Relaxed crystal structures

Cd2OSe (I-42d), relaxed in r2SCAN:
{"group": "I-42d", "cell": {"a": 5.609, "c": 10.962}, "sites": [["Cd", "8d", 0.1815, 0.25, 0.125], ["O", "4a", 0, 0, 0], ["Se", "4b", 0, 0, 0.5]]}

Zn2OSe (I-42d), relaxed in r2SCAN:
{"group": "I-42d", "cell": {"a": 5.092, "c": 10.128}, "sites": [["Zn", "8d", 0.1759, 0.25, 0.125], ["O", "4a", 0, 0, 0], ["Se", "4b", 0, 0, 0.5]]}

Cd2OS (I-42d), relaxed in r2SCAN:
{"group": "I-42d", "cell": {"a": 5.478, "c": 10.808}, "sites": [["Cd", "8d", 0.1974, 0.25, 0.125], ["O", "4a", 0, 0, 0], ["S", "4b", 0, 0, 0.5]]}
